Relaxed structures: P63/mmc MoS2(0001) on P63/mmc WSe2(0001)

7 cells of MoS2(0001) on 7 of WSe2(0001), with [5-1-40] along [5-4-10]; the film is strained by +3.9% and +3.9% in the plane and −1.6% along its normal. The learned potential PET-MAD placed the film on the substrate, for up to three pairs of terminations. DFT then relaxed up to 6 Å on each side of the interface, with the rest of the substrate held and the rest of the film rigid, and the same atoms of each slab alone.

The interface (28 Mo, 56 S, 56 Se and 28 W atoms), relaxed in r2SCAN+rVV10:
168
Lattice="-1.6497 8.5719 0 -6.5986 -5.7146 0 0 0 61.44" pbc="T T F"
Se -6.592 -1.912 6.825
Se -3.293 -1.912 6.825
Se -4.942 0.946 6.825
Se -1.643 0.946 6.825
Se -6.592 3.803 6.825
Se -3.293 3.803 6.825
Se -1.643 6.66 6.825
W -6.595 -3.817 8.489
W -4.945 -0.959 8.489
W -1.646 -0.959 8.489
W -6.595 1.898 8.489
W -3.296 1.898 8.489
W -4.945 4.755 8.489
W -1.646 4.755 8.489
Se -6.595 -1.912 10.149
Se -3.296 -1.912 10.149
Se -4.945 0.945 10.149
Se -1.646 0.945 10.149
Se -6.595 3.803 10.149
Se -3.296 3.803 10.149
Se -1.646 6.66 10.149
Se -6.599 -3.81 13.465
Se -4.949 -0.952 13.465
Se -1.65 -0.952 13.465
Se -6.599 1.905 13.465
Se -3.299 1.905 13.465
Se -4.949 4.762 13.465
Se -1.65 4.762 13.465
W -6.599 -1.905 15.132
W -3.299 -1.905 15.132
W -4.949 0.952 15.132
W -1.65 0.952 15.132
W -6.599 3.81 15.132
W -3.299 3.81 15.132
W -1.65 6.667 15.132
Se -6.599 -3.81 16.798
Se -4.949 -0.952 16.798
Se -1.65 -0.952 16.798
Se -6.599 1.905 16.798
Se -3.299 1.905 16.798
Se -4.949 4.762 16.798
Se -1.65 4.762 16.798
Se -6.599 -1.905 20.007
Se -3.299 -1.905 20.007
Se -4.949 0.952 20.007
Se -1.65 0.952 20.007
Se -6.599 3.81 20.007
Se -3.299 3.81 20.007
Se -1.65 6.667 20.007
W -6.599 -3.81 21.673
W -4.949 -0.952 21.673
W -1.65 -0.952 21.673
W -6.599 1.905 21.673
W -3.299 1.905 21.673
W -4.949 4.762 21.673
W -1.65 4.762 21.673
Se -6.599 -1.905 23.34
Se -3.299 -1.905 23.34
Se -4.949 0.952 23.34
Se -1.65 0.952 23.34
Se -6.599 3.81 23.34
Se -3.299 3.81 23.34
Se -1.65 6.667 23.34
Se -6.625 -3.805 26.616
Se -4.971 -0.947 26.614
Se -1.671 -0.947 26.616
Se -6.626 1.909 26.614
Se -3.324 1.905 26.616
Se -4.973 4.766 26.614
Se -1.673 4.764 26.614
W -6.62 -1.9 28.28
W -3.321 -1.898 28.279
W -4.978 0.956 28.28
W -1.674 0.955 28.285
W -6.627 3.813 28.279
W -3.321 3.808 28.278
W -1.674 6.666 28.281
Se -6.623 -3.798 29.948
Se -1.668 -0.952 29.949
Se -4.97 -0.944 29.948
Se -6.63 1.911 29.946
Se -3.332 1.904 29.946
Se -4.971 4.766 29.93
Se -1.671 4.759 29.947
S -6.479 -5.063 33.334
S -6.014 -1.797 33.329
S -2.95 -0.563 33.333
S -5.526 1.473 33.332
S -2.466 2.705 33.335
S -2.005 5.975 33.331
S -5.067 4.74 33.35
Mo -6.714 -0.021 34.845
Mo -4.126 -2.061 34.852
Mo -1.062 -0.836 34.852
Mo -3.648 1.206 34.852
Mo -0.586 2.426 34.852
Mo -6.242 3.24 34.853
Mo -3.177 4.473 34.853
S -6.479 -5.058 36.369
S -6.01 -1.789 36.366
S -2.946 -0.565 36.368
S -5.536 1.472 36.367
S -2.471 2.701 36.369
S -5.066 4.741 36.372
S -1.999 5.968 36.367
S -4.123 -2.061 39.451
S -1.059 -0.837 39.451
S -6.715 -0.02 39.451
S -3.651 1.204 39.451
S -0.588 2.429 39.451
S -6.244 3.245 39.451
S -3.18 4.47 39.451
Mo -6.48 -5.054 40.973
Mo -6.008 -1.789 40.973
Mo -2.945 -0.564 40.973
Mo -5.537 1.477 40.973
Mo -2.473 2.701 40.973
Mo -5.066 4.742 40.973
Mo -2.002 5.967 40.973
S -4.123 -2.062 42.496
S -1.06 -0.837 42.496
S -6.715 -0.021 42.496
S -3.652 1.203 42.496
S -0.588 2.428 42.496
S -6.244 3.244 42.496
S -3.18 4.469 42.496
S -6.481 -5.053 45.555
S -6.009 -1.788 45.555
S -2.946 -0.563 45.555
S -5.538 1.478 45.555
S -2.474 2.702 45.555
S -5.066 4.743 45.555
S -2.003 5.968 45.555
Mo -4.123 -2.06 47.077
Mo -1.059 -0.836 47.077
Mo -6.715 -0.019 47.077
Mo -3.651 1.205 47.077
Mo -0.588 2.43 47.077
Mo -6.244 3.246 47.077
Mo -3.18 4.471 47.077
S -6.48 -5.055 48.6
S -6.009 -1.789 48.6
S -2.945 -0.565 48.6
S -5.537 1.476 48.6
S -2.474 2.701 48.6
S -5.066 4.742 48.6
S -2.002 5.966 48.6
S -4.119 -2.057 51.636
S -1.055 -0.832 51.636
S -6.711 -0.016 51.636
S -3.648 1.209 51.636
S -0.584 2.433 51.636
S -6.24 3.25 51.636
S -3.176 4.474 51.636
Mo -6.476 -5.051 53.159
Mo -6.005 -1.785 53.159
Mo -2.941 -0.561 53.159
Mo -5.533 1.48 53.159
Mo -2.47 2.704 53.159
Mo -5.062 4.745 53.159
Mo -1.998 5.97 53.159
S -4.119 -2.058 54.68
S -1.055 -0.834 54.68
S -6.711 -0.017 54.68
S -3.647 1.207 54.68
S -0.584 2.432 54.68
S -6.24 3.248 54.68
S -3.176 4.473 54.68

The strained slab of P63/mmc MoS2(0001) alone (28 Mo and 56 S atoms), relaxed in r2SCAN+rVV10:
84
Lattice="-1.6497 8.5719 0 -6.5986 -5.7146 0 0 0 34.56" pbc="T T F"
S -6.482 -5.058 6.613
S -6.011 -1.793 6.613
S -2.947 -0.568 6.613
S -5.539 1.473 6.613
S -2.476 2.697 6.612
S -5.068 4.738 6.612
S -2.004 5.963 6.613
Mo -4.125 -2.064 8.129
Mo -1.061 -0.84 8.129
Mo -6.717 -0.023 8.129
Mo -3.654 1.201 8.129
Mo -0.59 2.426 8.129
Mo -6.246 3.242 8.129
Mo -3.182 4.467 8.129
S -6.482 -5.059 9.646
S -6.011 -1.793 9.647
S -2.947 -0.569 9.647
S -5.539 1.472 9.647
S -2.476 2.697 9.646
S -5.068 4.738 9.647
S -2.004 5.962 9.647
S -4.124 -2.071 12.706
S -1.06 -0.847 12.706
S -6.716 -0.031 12.706
S -3.652 1.194 12.706
S -0.589 2.418 12.706
S -6.245 3.235 12.706
S -3.181 4.46 12.706
Mo -6.481 -5.064 14.227
Mo -6.009 -1.799 14.227
Mo -2.946 -0.574 14.227
Mo -5.538 1.467 14.227
Mo -2.474 2.691 14.227
Mo -5.067 4.732 14.227
Mo -2.003 5.957 14.227
S -4.124 -2.072 15.75
S -1.061 -0.848 15.75
S -6.716 -0.031 15.75
S -3.653 1.193 15.75
S -0.589 2.418 15.75
S -6.245 3.234 15.75
S -3.182 4.459 15.75
S -6.481 -5.063 18.81
S -6.01 -1.798 18.81
S -2.946 -0.573 18.81
S -5.539 1.468 18.81
S -2.475 2.692 18.81
S -5.067 4.733 18.81
S -2.004 5.958 18.81
Mo -4.124 -2.07 20.331
Mo -1.06 -0.846 20.331
Mo -6.716 -0.03 20.331
Mo -3.652 1.195 20.331
Mo -0.589 2.42 20.331
Mo -6.245 3.236 20.331
Mo -3.181 4.46 20.331
S -6.481 -5.065 21.854
S -6.01 -1.8 21.854
S -2.946 -0.575 21.854
S -5.538 1.466 21.854
S -2.475 2.69 21.854
S -5.067 4.731 21.854
S -2.003 5.956 21.854
S -4.12 -2.067 24.891
S -1.056 -0.842 24.891
S -6.712 -0.026 24.891
S -3.649 1.199 24.891
S -0.585 2.423 24.891
S -6.241 3.24 24.891
S -3.177 4.464 24.891
Mo -6.477 -5.061 26.414
Mo -6.006 -1.796 26.414
Mo -2.942 -0.571 26.414
Mo -5.534 1.47 26.414
Mo -2.471 2.694 26.414
Mo -5.063 4.735 26.414
Mo -1.999 5.96 26.414
S -4.12 -2.068 27.935
S -1.056 -0.844 27.935
S -6.712 -0.027 27.935
S -3.648 1.197 27.935
S -0.585 2.422 27.935
S -6.241 3.238 27.935
S -3.177 4.463 27.935
